Relaxed structures: P4/nmm CaHCl(001) on Fm-3m NaCl(100)

1 cell of CaHCl(001) on 1 of NaCl(100), with [010] along [011]; the film is strained by +3.1% and +3.1% in the plane and −3.8% along its normal. The learned potential PET-MAD placed the film on the substrate, for up to three pairs of terminations. DFT then relaxed up to 6 Å on each side of the interface, with the rest of the substrate held and the rest of the film rigid, and the same atoms of each slab alone.

The interface (6 Ca, 13 Cl, 6 H and 7 Na atoms), relaxed in r2SCAN+rVV10:
32
Lattice="3.9255 0 0 0 3.9255 0 0 0 50.4" pbc="T T F"
Cl 1.966 1.96 6.727
Na 0.003 3.925 6.833
Na 1.974 1.968 9.54
Cl 0.003 3.925 9.572
Na 0 0 12.339
Cl 1.963 1.963 12.339
Cl 0 0 15.114
Na 1.963 1.963 15.114
Na 0 0 17.89
Cl 1.963 1.963 17.89
Cl 0.009 0 20.642
Na 1.972 1.962 20.694
Na 0.018 3.924 23.362
Cl 1.981 1.962 23.501
Cl 0.026 3.923 26.023
Ca 1.99 1.96 27.022
H 0.028 1.96 28.294
H 1.988 3.922 28.294
Ca 0.026 3.923 29.578
Cl 1.988 1.96 30.586
Cl 0.021 3.917 32.541
Ca 1.985 1.956 33.555
H 0.023 1.959 34.84
H 1.987 3.919 34.84
Ca 0.025 3.921 36.123
Cl 1.988 1.96 37.138
Cl 0.021 3.917 39.093
Ca 1.974 1.956 40.112
H 0.014 1.956 41.384
H 1.978 3.922 41.383
Ca 0.016 3.921 42.649
Cl 1.977 1.964 43.76

The strained slab of P4/nmm CaHCl(001) alone (6 Ca, 6 Cl and 6 H atoms), relaxed in r2SCAN+rVV10:
18
Lattice="3.9255 0 0 0 3.9255 0 0 0 32" pbc="T T F"
Cl 0.025 3.92 7.077
Ca 1.989 1.956 8.187
H 0.024 1.957 9.455
H 1.988 3.918 9.454
Ca 0.027 3.919 10.728
Cl 1.989 1.954 11.748
Cl 0.022 3.911 13.703
Ca 1.986 1.949 14.718
H 0.024 1.952 16.002
H 1.988 3.913 16.002
Ca 0.026 3.915 17.286
Cl 1.989 1.954 18.301
Cl 0.022 3.911 20.256
Ca 1.975 1.95 21.274
H 0.016 1.949 22.547
H 1.979 3.916 22.546
Ca 0.017 3.915 23.812
Cl 1.979 1.958 24.923
